Relaxed structures from a DFT study of interstitial H in amorphous In-Ga-Zn oxide (In:Ga:Zn = 2:1:1)

They can include metastable forms and reference structures, such as a clean host or a free molecule. Learned potentials proposed many of the starting structures, and made any amorphous part.

A periodic cell (Ga18HIn36O99Zn18, charge +1), relaxed in r2SCAN:
172
Lattice="13.0015 0 0 0 13.0015 0 0 0 13.0015" pbc="T T T"
O 0.48 0.434 0.004
O 3.183 1.606 0.048
O 8.981 1.773 0.003
Zn 7.414 3.09 0.05
O 12.13 6.353 0.097
In 2.683 3.584 0.195
O 0.719 4.189 0.314
Ga 2.159 12.626 0.363
O 7.652 6.253 0.515
O 11.13 11.425 0.536
In 1.195 6.462 0.575
In 9.386 12.661 0.552
O 6.337 0.206 0.676
Ga 7.739 8.1 0.72
O 9.538 8.657 0.669
H 5.909 12.309 0.664
O 5.764 3.864 0.828
In 3.962 8.999 0.819
O 3.292 5.482 0.852
Ga 9.156 5.303 0.96
O 5.375 7.523 1.081
O 1.982 8.384 1.118
Zn 4.704 1.308 1.183
O 5.139 10.755 1.152
O 11.349 3.545 1.333
O 1.085 11.265 1.321
Ga 9.93 2.451 1.564
O 12.112 8.702 1.677
O 8.472 3.689 1.758
In 12.445 12.669 1.778
Ga 0.786 9.521 1.897
O 3.249 12.909 1.873
O 10.518 0.746 2.034
In 10.377 9.953 2.095
Zn 6.893 10.622 2.169
O 8.733 11.426 2.157
O 2.425 3.239 2.313
In 0.176 3.555 2.379
O 10.033 5.985 2.401
O 7.328 8.764 2.473
O 1.113 5.72 2.627
O 0.357 1.352 2.791
O 5.573 1.959 2.806
Ga 2.939 5.011 2.763
Zn 6.863 0.523 2.884
Zn 2.365 1.38 2.924
In 6.291 3.978 2.896
Zn 11.324 7.33 2.871
In 4.207 11.392 2.993
In 5.592 7.609 3.177
O 4.069 9.141 3.163
O 4.673 5.57 3.377
O 11.529 11.365 3.38
O 6.181 11.842 3.578
O 7.38 5.569 3.729
O 8.396 1.087 3.84
O 10.033 8.678 3.798
O 0.88 9.466 3.757
Ga 9.189 5.253 3.853
In 9.689 12.379 3.982
O 10.005 3.656 4.287
O 3.294 1.014 4.509
O 12.911 3.462 4.642
O 2.468 4.68 4.649
O 11.94 6.565 4.647
Zn 8.259 9.208 4.558
In 0.986 6.33 4.671
Ga 12.801 10.645 4.725
In 12.709 1.201 4.826
Zn 5.022 1.715 4.777
In 2.724 9.347 4.919
O 3.404 11.309 4.873
O 0.658 12.284 4.85
O 5.887 3.504 5.037
Ga 9.375 2.099 5.051
O 6.507 8.025 5.052
O 10.738 0.839 5.171
O 8.527 11.126 5.217
Zn 11.451 4.606 5.327
O 2.651 7.321 5.252
In 4.387 4.941 5.472
O 9.432 6.115 5.529
Zn 6.704 11.86 5.539
Ga 2.39 12.76 5.519
Zn 7.444 6.407 5.581
In 10.637 7.998 5.785
O 5.893 0.524 6.045
O 11.746 9.815 6.003
O 1.28 1.413 6.182
In 1.48 3.548 6.256
O 8.727 8.651 6.519
O 1.399 10.109 6.501
O 8.664 2.424 6.682
O 3.592 3.378 6.703
Zn 6.958 3.36 6.656
O 1.001 5.766 6.787
O 3.848 9.029 6.844
In 5.861 8.68 6.934
O 4.783 6.255 7.047
O 7.358 5.269 7.178
O 6.578 10.637 7.189
O 11.282 4.572 7.267
In 2.83 7.04 7.367
O 2.943 12.62 7.399
In 8.919 10.424 7.542
In 4.948 0.702 7.839
In 9.373 5.51 7.764
In 12.825 10.335 7.841
O 10.734 7.159 7.881
In 2.907 10.536 7.951
O 12.612 12.489 8.031
O 9.409 12.34 8.082
In 1.243 0.838 8.231
O 0.472 2.889 8.173
In 8.292 1.105 8.308
O 6.425 2.348 8.251
In 12.612 6.015 8.316
Ga 3.771 3.619 8.488
O 10.894 10.129 8.712
O 2.498 4.938 8.795
In 6.121 5.999 8.835
O 3.476 1.797 8.908
In 11.448 3.206 8.915
O 6.032 8.071 8.929
Ga 11.028 12.664 8.958
O 6.483 12.801 9.005
O 10.427 1.441 9.1
O 12.884 7.959 9.087
Ga 6.326 10.956 9.094
O 2.946 7.697 9.336
Ga 11.059 8.395 9.311
O 9.596 4.155 9.412
O 1.376 10.384 9.368
O 4.471 10.623 9.352
O 5.176 4.274 9.46
O 7.909 10.048 9.533
O 8.071 6.323 9.676
Zn 1.204 3.641 9.874
Ga 6.4 2.93 10.092
O 12.539 4.734 10.054
O 1.204 1.35 10.325
O 7.994 1.722 10.348
Zn 8.068 8.166 10.312
Zn 4.641 8.331 10.287
In 3.085 5.812 10.598
In 1.335 8.653 10.558
Ga 8.72 4.997 10.792
O 10.08 7.973 10.759
O 11.642 12.604 10.778
In 3.299 1.434 10.983
O 5.393 1.754 11.148
Zn 9.765 1.87 11.092
O 2.753 3.687 11.109
O 4.985 6.479 11.11
Ga 4.175 10.993 11.205
In 6.814 0.236 11.34
O 5.974 11.337 11.266
Ga 12.759 0.977 11.407
O 11.617 2.452 11.393
O 7.193 4.109 11.368
O 1.62 6.84 11.583
Zn 7.774 10.431 11.608
O 3.633 9.312 11.712
O 12.651 9.339 11.697
O 3.052 12.328 11.729
Zn 11.987 11.058 11.813
O 8.558 12.123 11.79
O 7.225 8.704 12.048
In 11.909 4.412 12.284
O 9.815 4.923 12.271
In 11.207 8.076 12.552
In 5.553 5.766 12.985

A periodic cell (Ga18HIn36O99Zn18, charge +1), relaxed in HSE06:
172
Lattice="13.0015 0 0 0 13.0015 0 0 0 13.0015" pbc="T T T"
O 3.193 1.622 0.048
In 5.531 5.789 0.029
Zn 7.425 3.113 0.053
O 12.155 6.363 0.075
In 2.663 3.581 0.202
O 0.717 4.203 0.318
Ga 2.156 12.619 0.358
O 7.645 6.265 0.534
O 11.131 11.429 0.532
In 1.206 6.471 0.584
In 9.391 12.654 0.556
O 6.328 0.199 0.676
Ga 7.78 8.103 0.737
O 9.576 8.639 0.683
H 5.906 12.306 0.667
In 3.961 9.009 0.811
O 5.79 3.9 0.851
O 3.286 5.462 0.864
Ga 9.148 5.308 0.958
O 5.326 7.52 1.123
O 1.992 8.396 1.122
Zn 4.701 1.288 1.19
O 5.123 10.746 1.171
O 11.371 3.545 1.325
O 1.068 11.273 1.297
Ga 9.951 2.45 1.517
O 8.504 3.682 1.733
O 12.125 8.708 1.683
In 12.44 12.68 1.763
Ga 0.792 9.532 1.892
O 3.241 12.901 1.871
O 10.526 0.751 2
In 10.398 9.958 2.089
Zn 6.893 10.626 2.182
O 8.749 11.418 2.152
O 2.41 3.243 2.316
In 0.183 3.559 2.375
O 10.034 5.975 2.401
O 7.318 8.763 2.466
O 1.122 5.73 2.632
O 0.342 1.355 2.781
O 5.569 1.963 2.809
Ga 2.937 5.012 2.766
Zn 6.863 0.531 2.89
Zn 2.349 1.374 2.918
In 6.264 3.982 2.913
Zn 11.312 7.334 2.874
In 4.204 11.388 2.998
In 5.575 7.645 3.195
O 4.063 9.152 3.2
O 4.668 5.581 3.396
O 11.526 11.38 3.367
O 6.17 11.849 3.575
O 7.394 5.521 3.738
O 0.895 9.517 3.743
O 8.412 1.069 3.829
O 10.045 8.695 3.794
Ga 9.2 5.239 3.853
In 9.691 12.37 3.979
O 10.002 3.652 4.316
O 3.252 1.035 4.522
O 12.923 3.471 4.626
Zn 8.287 9.228 4.588
O 2.471 4.691 4.653
In 0.98 6.3 4.682
O 11.949 6.57 4.653
Ga 12.802 10.669 4.707
In 12.709 1.215 4.811
Zn 4.994 1.706 4.778
In 2.703 9.369 4.932
O 3.39 11.324 4.862
O 0.646 12.307 4.85
Ga 9.38 2.081 5.042
O 5.865 3.498 5.045
O 10.749 0.835 5.146
O 6.508 8.022 5.069
O 8.523 11.148 5.214
Zn 11.459 4.599 5.328
O 2.567 7.362 5.304
In 4.377 4.923 5.476
O 9.439 6.126 5.517
Zn 6.698 11.864 5.543
Ga 2.376 12.761 5.524
Zn 7.453 6.399 5.562
In 10.656 8.004 5.778
O 5.848 0.51 6.049
O 11.775 9.808 5.982
O 1.245 1.43 6.19
In 1.479 3.542 6.261
O 8.777 8.677 6.515
O 1.399 10.176 6.498
O 8.64 2.366 6.664
Zn 6.962 3.347 6.653
O 3.571 3.39 6.718
O 1.001 5.716 6.794
In 5.822 8.685 6.929
O 3.825 9.043 6.853
O 4.768 6.245 7.025
O 7.377 5.264 7.169
O 6.583 10.613 7.185
O 11.279 4.555 7.266
In 2.831 7.033 7.376
O 2.92 12.64 7.405
In 8.924 10.414 7.575
In 9.386 5.51 7.746
In 4.948 0.709 7.85
In 12.816 10.363 7.816
O 10.745 7.137 7.864
In 2.891 10.554 7.954
O 12.609 12.495 8.046
O 9.414 12.325 8.116
In 1.23 0.847 8.227
O 0.463 2.883 8.187
In 8.287 1.087 8.306
O 6.426 2.341 8.251
In 12.611 5.98 8.305
Ga 3.781 3.624 8.498
O 10.906 10.087 8.684
O 2.511 4.932 8.82
In 6.138 5.993 8.799
O 3.502 1.806 8.924
In 11.449 3.212 8.923
O 5.987 8.046 8.904
Ga 11.032 12.691 8.965
O 6.487 12.794 8.977
O 10.428 1.456 9.092
O 12.881 7.893 9.097
Ga 6.315 10.957 9.079
O 2.933 7.674 9.337
Ga 11.074 8.365 9.294
O 1.355 10.338 9.343
O 4.457 10.663 9.333
O 9.613 4.184 9.398
O 5.204 4.283 9.441
O 7.885 10.028 9.53
O 8.057 6.324 9.682
Zn 1.208 3.638 9.873
Ga 6.408 2.921 10.085
O 12.541 4.728 10.052
O 1.218 1.333 10.319
O 7.997 1.696 10.329
Zn 4.63 8.291 10.303
Zn 8.096 8.152 10.35
In 1.305 8.62 10.532
In 3.08 5.803 10.615
Ga 8.729 4.998 10.782
O 10.101 7.97 10.752
O 11.649 12.615 10.776
In 3.306 1.443 10.991
O 5.403 1.743 11.138
Zn 9.769 1.855 11.088
O 2.75 3.685 11.124
O 4.958 6.459 11.158
Ga 4.174 11.002 11.187
O 5.969 11.355 11.242
In 6.819 0.237 11.336
O 7.227 4.077 11.349
Ga 12.77 0.986 11.402
O 11.627 2.459 11.393
O 1.651 6.858 11.605
Zn 7.75 10.44 11.588
O 3.675 9.324 11.714
O 12.642 9.335 11.677
O 3.063 12.336 11.734
Zn 11.991 11.062 11.815
O 8.541 12.126 11.815
O 7.258 8.708 12.076
In 11.911 4.42 12.291
O 9.821 4.951 12.268
In 11.222 8.071 12.541
O 0.485 0.439 12.998
O 8.992 1.76 12.986

A periodic cell (Ga18HIn36O99Zn18, charge +1), relaxed in r2SCAN:
172
Lattice="13.0015 0 0 0 13.0015 0 0 0 13.0015" pbc="T T T"
O 0.457 0.45 0.041
O 3.185 1.717 0.04
Zn 7.26 2.82 0.163
In 2.765 3.694 0.228
In 3.685 8.248 0.223
O 0.735 4.181 0.312
Ga 2.117 12.632 0.418
In 9.521 12.665 0.403
O 7.824 6.309 0.47
O 11.237 11.429 0.524
O 6.618 0.949 0.575
In 1.097 6.412 0.703
Ga 7.834 8.161 0.668
O 9.607 8.72 0.66
O 5.677 3.96 0.825
O 4.177 10.338 0.819
Ga 9.216 5.212 0.962
O 3.117 5.597 1.022
O 5.356 7.326 0.975
Zn 4.74 1.363 1.098
O 11.358 3.582 1.342
O 1.086 11.269 1.399
Ga 9.977 2.433 1.504
O 2.025 8.229 1.506
O 8.463 3.611 1.684
O 12.161 8.661 1.701
In 12.468 12.691 1.83
O 3.274 12.984 1.843
Ga 0.814 9.525 1.966
O 8.883 11.465 2.013
O 10.534 0.747 2.077
In 10.462 9.967 2.1
O 2.419 3.26 2.341
O 7.266 8.785 2.347
In 0.181 3.53 2.392
O 10.036 5.963 2.414
Zn 6.873 0.65 2.59
O 0.938 5.637 2.729
H 3.36 8.552 2.743
Zn 7.277 10.651 2.709
In 4.115 11.248 2.696
O 0.375 1.366 2.822
O 5.47 2.025 2.826
Ga 2.881 5.021 2.838
Zn 2.424 1.415 2.945
In 6.206 4.005 2.881
Zn 11.317 7.312 2.907
In 5.732 7.449 3.053
O 6.014 11.96 3.207
O 4.079 8.905 3.316
O 4.647 5.562 3.436
O 11.536 11.373 3.398
O 7.338 5.629 3.659
O 8.274 1.076 3.848
O 10.064 8.676 3.805
O 0.87 9.495 3.823
In 9.682 12.471 3.821
Ga 9.159 5.311 3.884
O 9.908 3.689 4.346
O 3.243 1.109 4.601
O 8.254 11.081 4.647
O 3.396 11.313 4.638
Zn 5.052 1.663 4.729
O 12.88 3.448 4.685
O 2.461 4.716 4.702
In 0.914 6.3 4.73
O 11.874 6.548 4.711
Zn 8.323 9.108 4.663
Ga 12.789 10.698 4.735
O 0.659 12.323 4.826
In 12.683 1.218 4.854
Ga 9.291 2.088 5.036
O 5.924 3.504 5.049
O 6.578 8.019 5.006
O 10.687 0.848 5.12
In 2.678 9.415 5.052
Zn 11.41 4.548 5.363
O 2.475 7.402 5.351
Zn 6.704 11.929 5.428
In 4.401 4.884 5.504
Ga 2.418 12.723 5.475
O 9.353 6.179 5.553
Zn 7.356 6.338 5.604
In 10.697 8.007 5.824
O 5.871 0.493 6.03
O 11.804 9.834 6.046
O 1.224 1.424 6.231
In 1.476 3.525 6.277
O 1.465 10.339 6.544
O 8.858 8.763 6.56
O 8.632 2.36 6.699
Zn 6.957 3.337 6.675
O 3.583 3.379 6.756
O 0.971 5.682 6.806
In 5.874 8.75 6.846
O 3.862 9.07 6.84
O 4.794 6.263 7.013
O 6.737 10.666 7.088
O 7.364 5.245 7.213
O 11.253 4.557 7.3
In 2.824 6.972 7.376
O 3.009 12.646 7.357
In 4.937 0.729 7.842
In 9.375 5.515 7.8
In 9.012 10.368 7.783
In 12.857 10.444 7.848
O 10.776 7.16 7.914
In 2.977 10.596 8.038
O 12.613 12.566 8.046
O 9.451 12.335 8.073
In 1.295 0.87 8.252
In 8.258 1.078 8.342
O 6.375 2.351 8.25
O 0.501 2.92 8.254
In 12.624 5.993 8.333
Ga 3.772 3.634 8.54
O 2.549 5.019 8.806
In 6.122 6.029 8.834
O 6.139 8.078 8.795
O 10.974 10.115 8.795
O 3.441 1.812 8.931
In 11.481 3.21 8.969
Ga 6.353 10.985 8.961
Ga 11.043 12.72 8.986
O 6.493 12.81 9.007
O 10.39 1.463 9.114
O 12.957 7.885 9.206
O 4.635 10.5 9.249
O 2.934 7.708 9.299
O 9.602 4.14 9.444
Ga 11.158 8.369 9.356
O 1.365 10.441 9.358
O 5.194 4.304 9.493
O 7.874 10.069 9.582
O 8.075 6.301 9.734
Zn 1.243 3.699 9.916
Zn 4.649 8.591 9.978
Ga 6.384 2.933 10.107
O 12.577 4.787 10.085
Zn 8.099 8.158 10.339
O 1.243 1.307 10.354
O 7.95 1.771 10.359
In 3.154 5.899 10.611
In 1.437 8.741 10.575
Ga 8.726 4.952 10.833
O 10.108 8.008 10.77
O 11.662 12.618 10.797
In 3.288 1.372 11.015
Zn 9.779 1.913 11.036
O 5.057 6.604 11.048
O 5.341 1.75 11.079
O 2.768 3.822 11.133
O 11.701 2.487 11.286
Ga 12.789 0.988 11.423
O 3.536 9.341 11.444
In 6.79 0.283 11.457
O 7.169 4.111 11.476
O 5.907 11.413 11.506
Zn 7.682 10.483 11.622
O 8.56 12.137 11.707
O 12.762 9.355 11.758
Zn 12.098 11.078 11.805
O 3.024 12.322 11.836
O 2.051 7.122 11.91
O 7.241 8.714 12.027
Ga 4.247 10.956 12.047
In 11.943 4.389 12.266
O 9.867 4.877 12.265
In 11.25 8.123 12.544
In 5.928 5.7 12.721
O 9.262 1.736 12.905
O 12.165 6.371 12.971

A periodic cell (Ga18HIn36O99Zn18, charge +1), relaxed in HSE06:
172
Lattice="13.0015 0 0 0 13.0015 0 0 0 13.0015" pbc="T T T"
O 0.456 0.454 0.039
O 3.208 1.748 0.019
Zn 7.25 2.853 0.177
In 2.724 3.69 0.221
In 3.669 8.272 0.232
O 0.719 4.191 0.314
Ga 2.1 12.615 0.418
In 9.54 12.64 0.39
O 7.819 6.314 0.489
O 11.248 11.423 0.518
O 6.615 0.991 0.575
In 1.106 6.409 0.705
Ga 7.871 8.164 0.682
O 9.645 8.693 0.675
O 4.132 10.35 0.836
O 5.707 4.004 0.857
Ga 9.21 5.207 0.965
O 3.102 5.57 1.024
O 5.311 7.329 0.99
Zn 4.733 1.383 1.105
O 11.372 3.571 1.334
O 1.066 11.268 1.382
Ga 9.998 2.415 1.463
O 2.016 8.225 1.502
O 8.499 3.589 1.652
O 12.168 8.664 1.709
In 12.462 12.696 1.821
O 3.253 12.998 1.831
Ga 0.815 9.527 1.964
O 8.906 11.448 1.995
O 10.538 0.735 2.06
In 10.48 9.962 2.1
O 2.398 3.257 2.341
O 7.254 8.785 2.335
In 0.177 3.536 2.391
O 10.032 5.944 2.421
Zn 6.862 0.669 2.593
O 0.939 5.638 2.734
Zn 7.289 10.661 2.696
In 4.104 11.276 2.691
O 0.35 1.373 2.815
O 5.456 2.039 2.838
Ga 2.873 5.014 2.835
H 3.35 8.524 2.767
In 6.167 4.017 2.909
Zn 11.3 7.31 2.911
Zn 2.394 1.408 2.956
In 5.723 7.466 3.052
O 6.003 11.964 3.157
O 4.059 8.867 3.348
O 4.639 5.572 3.447
O 11.532 11.379 3.386
O 7.343 5.596 3.67
O 8.287 1.071 3.829
O 10.075 8.687 3.808
O 0.892 9.539 3.81
In 9.682 12.475 3.792
Ga 9.162 5.301 3.894
O 9.895 3.687 4.384
O 3.199 1.094 4.617
O 8.239 11.097 4.609
O 3.397 11.305 4.618
Zn 5.009 1.656 4.735
O 12.882 3.456 4.673
O 2.463 4.732 4.702
In 0.904 6.264 4.743
O 11.878 6.55 4.719
Zn 8.341 9.131 4.692
Ga 12.793 10.721 4.711
In 12.68 1.231 4.843
O 0.649 12.349 4.807
Ga 9.291 2.069 5.032
O 6.588 8.016 5.011
O 10.692 0.84 5.094
O 5.895 3.504 5.068
In 2.661 9.425 5.065
Zn 11.408 4.54 5.376
Zn 6.698 11.923 5.434
In 4.387 4.878 5.51
O 2.344 7.453 5.452
Ga 2.405 12.685 5.485
O 9.358 6.189 5.554
Zn 7.367 6.331 5.598
In 10.724 8.013 5.819
O 5.832 0.475 6.023
O 11.865 9.817 6.032
O 1.177 1.446 6.248
In 1.466 3.519 6.282
O 1.499 10.465 6.522
O 8.924 8.801 6.56
O 8.602 2.298 6.686
Zn 6.961 3.331 6.68
O 3.555 3.399 6.766
O 0.952 5.617 6.812
In 5.834 8.731 6.826
O 3.844 9.089 6.839
O 4.779 6.265 6.993
O 6.737 10.624 7.052
O 7.379 5.246 7.221
O 11.239 4.543 7.312
In 2.816 6.946 7.406
O 3.011 12.671 7.369
In 4.939 0.738 7.845
In 9.382 5.521 7.804
In 9.051 10.352 7.828
In 12.881 10.477 7.817
O 10.79 7.149 7.911
In 2.99 10.62 8.038
O 9.462 12.321 8.107
O 12.625 12.574 8.065
In 1.297 0.889 8.254
In 8.249 1.055 8.346
O 6.373 2.339 8.251
O 0.497 2.921 8.289
In 12.615 5.969 8.324
Ga 3.776 3.643 8.547
O 2.573 5.043 8.819
In 6.136 6.03 8.833
O 6.109 8.06 8.759
O 11.018 10.09 8.772
O 3.453 1.827 8.938
Ga 6.361 10.971 8.897
In 11.481 3.216 8.986
Ga 11.056 12.74 8.989
O 6.496 12.789 8.958
O 10.393 1.472 9.104
O 12.978 7.83 9.215
O 4.65 10.507 9.236
O 2.941 7.701 9.309
Ga 11.201 8.354 9.348
O 1.374 10.39 9.321
O 9.606 4.153 9.443
O 5.218 4.303 9.467
O 7.86 10.052 9.569
O 8.076 6.303 9.745
Zn 1.244 3.738 9.914
Zn 4.646 8.602 9.964
Ga 6.385 2.92 10.101
O 12.564 4.795 10.085
O 7.946 1.748 10.348
O 1.264 1.262 10.354
Zn 8.153 8.147 10.381
In 3.17 5.911 10.629
In 1.438 8.72 10.563
Ga 8.721 4.942 10.834
O 10.148 8.023 10.765
O 11.668 12.628 10.796
In 3.293 1.363 11.012
Zn 9.787 1.888 11.022
O 5.342 1.726 11.053
O 2.755 3.854 11.136
O 5.072 6.579 11.059
O 11.721 2.496 11.277
Ga 12.802 0.995 11.417
In 6.797 0.295 11.491
O 7.174 4.094 11.471
O 3.552 9.346 11.45
Zn 7.628 10.491 11.597
O 5.887 11.448 11.556
O 12.764 9.351 11.73
O 8.54 12.131 11.724
Zn 12.11 11.081 11.803
O 3.015 12.327 11.845
O 2.066 7.131 11.917
O 7.278 8.711 12.046
Ga 4.234 10.964 12.063
In 11.936 4.397 12.267
O 9.868 4.899 12.265
In 11.275 8.121 12.54
In 5.926 5.727 12.747
O 9.305 1.691 12.882
O 12.188 6.378 12.958

A periodic cell (Ga18HIn36O99Zn18, charge -1), relaxed in r2SCAN:
172
Lattice="13.0015 0 0 0 13.0015 0 0 0 13.0015" pbc="T T T"
O 12.144 6.329 0.046
O 3.284 1.568 0.174
Zn 7.337 2.887 0.15
In 2.732 3.54 0.245
O 0.749 4.155 0.299
O 0.896 10.584 0.295
Ga 2.079 12.08 0.257
In 1.187 6.328 0.55
In 9.57 12.692 0.451
O 6.776 1.016 0.625
O 7.605 6.277 0.581
O 11.262 11.448 0.617
Ga 7.693 8.137 0.71
O 9.491 8.695 0.672
O 3.762 10.99 0.672
In 3.729 8.895 0.776
O 5.698 3.925 0.888
O 3.274 5.472 0.905
Ga 9.091 5.271 0.983
O 5.297 7.574 1.04
Zn 4.939 1.565 1.123
O 11.406 3.605 1.369
O 1.925 8.111 1.364
Ga 10.029 2.458 1.52
O 12.043 8.629 1.641
O 8.502 3.616 1.7
Ga 0.721 9.429 1.741
In 12.591 12.794 1.828
H 4.241 0.267 2.019
O 10.557 0.774 2.113
In 10.419 9.982 2.075
O 8.874 11.495 2.066
O 1.827 12.455 2.083
O 2.433 3.222 2.356
O 10.026 5.975 2.399
O 7.258 8.832 2.41
In 0.203 3.597 2.459
Zn 6.92 0.667 2.681
Zn 2.327 1.266 2.729
O 1.065 5.636 2.669
Ga 2.96 4.998 2.8
Zn 7.268 10.685 2.785
In 4.044 11.626 2.765
O 0.242 1.503 2.936
O 5.63 2.114 2.925
Zn 11.3 7.318 2.918
In 6.274 4.07 2.952
O 4.162 9.326 3.022
In 5.548 7.704 3.15
O 4.692 5.646 3.421
O 11.572 11.427 3.356
O 6.08 12.001 3.379
O 0.917 9.666 3.59
O 7.459 5.562 3.734
O 10.101 8.71 3.832
O 8.337 1.087 3.932
Ga 9.26 5.271 3.905
In 9.73 12.489 3.862
O 3.252 1.072 4.395
O 10.024 3.669 4.375
Ga 12.764 10.703 4.622
O 2.502 4.718 4.687
In 1.024 6.342 4.681
O 11.97 6.593 4.681
Zn 8.358 9.118 4.66
O 3.366 11.399 4.729
Zn 4.987 1.766 4.767
O 12.935 3.519 4.818
In 2.781 9.45 4.782
O 8.325 11.099 4.754
In 12.731 1.238 4.965
O 6.613 7.995 5.017
Ga 9.363 2.098 5.099
O 5.889 3.593 5.146
O 2.729 7.413 5.05
O 0.631 12.253 5.108
O 10.741 0.843 5.204
Zn 11.457 4.624 5.436
Zn 6.697 11.95 5.445
Ga 2.434 12.838 5.492
In 4.382 5.004 5.56
O 9.454 6.174 5.565
Zn 7.43 6.305 5.579
In 10.731 7.999 5.886
O 5.794 0.507 6.034
O 11.889 9.808 5.984
O 1.382 1.432 6.227
In 1.504 3.601 6.348
O 8.819 8.736 6.582
O 8.665 2.377 6.744
O 3.6 3.393 6.749
Zn 6.979 3.354 6.723
O 4.093 9.207 6.696
O 1.607 9.52 6.713
O 1.076 5.91 6.804
In 6.042 8.694 6.912
O 4.73 6.375 7.074
O 7.389 5.288 7.229
In 2.784 7.425 7.202
O 6.742 10.672 7.184
O 11.274 4.636 7.355
O 2.98 12.547 7.376
In 9.011 10.348 7.813
In 12.966 10.275 7.812
In 4.968 0.687 7.89
In 9.393 5.618 7.908
O 10.792 7.238 7.979
In 3.059 10.511 8.017
O 12.691 12.436 8.042
O 9.475 12.308 8.079
O 0.423 2.856 8.162
In 1.289 0.817 8.259
O 6.435 2.304 8.278
In 8.318 1.047 8.373
In 12.661 6.061 8.351
Ga 3.735 3.551 8.551
In 6.065 5.998 8.842
O 11.011 10.177 8.756
O 3.444 1.725 8.933
O 2.396 4.782 8.855
O 6.15 8.074 8.909
In 11.458 3.203 8.952
O 0.024 8.016 9.015
Ga 11.111 12.555 9.013
O 10.484 1.371 9.132
Ga 6.347 10.944 9.057
O 6.485 12.766 9.051
O 2.999 7.692 9.254
O 1.464 10.43 9.384
O 9.587 4.111 9.467
O 5.178 4.236 9.452
O 4.59 10.511 9.489
Ga 11.301 8.546 9.61
O 7.895 10.056 9.635
O 8.019 6.238 9.743
Zn 1.171 3.562 9.956
Ga 6.391 2.881 10.125
O 12.558 4.766 10.068
Zn 4.67 8.389 10.207
O 1.19 1.414 10.333
Zn 8.051 8.111 10.342
O 7.987 1.682 10.38
In 3.075 5.802 10.529
In 1.436 8.689 10.562
O 10.022 7.894 10.731
O 11.733 12.481 10.813
Ga 8.677 4.907 10.856
Zn 9.819 1.857 11.021
In 3.259 1.378 11.077
O 5.343 1.696 11.096
O 4.985 6.473 11.059
O 2.8 3.67 11.173
O 11.711 2.477 11.311
O 12.353 9.185 11.301
Ga 12.761 0.927 11.404
In 6.818 0.269 11.545
O 7.177 4.004 11.469
Ga 4.167 10.982 11.531
O 2.896 12.315 11.542
O 1.687 6.876 11.592
O 3.543 9.217 11.631
O 5.929 11.402 11.596
Zn 7.706 10.444 11.683
O 8.57 12.097 11.799
O 7.175 8.686 12.033
Zn 12.329 10.995 12.022
In 11.905 4.38 12.295
O 9.812 4.983 12.302
In 11.098 7.987 12.555
O 9.368 1.753 12.905
O 0.477 0.31 12.955
In 5.523 5.781 12.973
